Relaxed crystal structures

NdBi2O4Cl (P4/mmm), relaxed in PBE:
{"group": "P4/mmm", "cell": {"a": 3.962, "c": 9.205}, "sites": [["Nd", "1a", 0, 0, 0], ["Bi", "2h", 0.5, 0.5, 0.2793], ["O", "4i", 0, 0.5, 0.1603], ["Cl", "1b", 0, 0, 0.5]]}

Rb2UO2Cl4 (C2/m), relaxed in PBE:
{"group": "C2/m", "cell": {"a": 12.101, "b": 7.593, "c": 5.903, "beta": 96.36}, "sites": [["U", "2a", 0, 0, 0], ["Rb", "4i", 0.3437, 0, 0.2338], ["O", "4i", 0.1178, 0, 0.8402], ["Cl", "8j", 0.1032, 0.256, 0.257]]}

Cs2OsO2Cl4 (C2/m), relaxed in PBE:
{"group": "C2/m", "cell": {"a": 12.452, "b": 7.21, "c": 6.32, "beta": 99.62}, "sites": [["Os", "2a", 0, 0, 0], ["Cs", "4i", 0.3436, 0, 0.2238], ["O", "4i", 0.1099, 0, 0.8604], ["Cl", "8j", 0.0909, 0.2378, 0.2349]]}

UO2Cl2 (Pnma), relaxed in PBE:
{"group": "Pnma", "cell": {"a": 5.98, "b": 8.485, "c": 8.947}, "sites": [["U", "4c", 0.0647, 0.25, 0.0742], ["O", "4c", 0.8321, 0.25, 0.2091], ["O", "4c", 0.2972, 0.25, 0.9536], ["Cl", "8d", 0.1671, 0.9404, 0.1272]]}

Pb2PaO4Cl (P4/mmm), relaxed in PBE:
{"group": "P4/mmm", "cell": {"a": 3.895, "c": 9.327}, "sites": [["Pa", "1a", 0, 0, 0], ["Pb", "2h", 0.5, 0.5, 0.2901], ["O", "4i", 0, 0.5, 0.1365], ["Cl", "1b", 0, 0, 0.5]]}

MnO3Cl (Cmc21), relaxed in PBE:
{"group": "Cmc2_1", "cell": {"a": 7.771, "b": 10.829, "c": 5.621}, "sites": [["Mn", "4a", 0, 0.1782, 0.25], ["O", "4a", 0, 0.1753, 0.5306], ["O", "8b", 0.1669, 0.1143, 0.1485], ["Cl", "4a", 0, 0.3639, 0.14]]}

Ba2CuO2Cl (R-3m), relaxed in PBE:
{"group": "R-3m", "cell": {"a": 4.298, "c": 28.733}, "sites": [["Cu", "3a", 0, 0, 0], ["Cl", "3b", 0, 0, 0.5], ["O", "6c", 0, 0, 0.063], ["Ba", "6c", 0, 0, 0.2457]]}

AgBa2O2Cl (R-3m), relaxed in PBE:
{"group": "R-3m", "cell": {"a": 4.273, "c": 30.221}, "sites": [["Ag", "3a", 0, 0, 0], ["Cl", "3b", 0, 0, 0.5], ["O", "6c", 0, 0, 0.0676], ["Ba", "6c", 0, 0, 0.242]]}
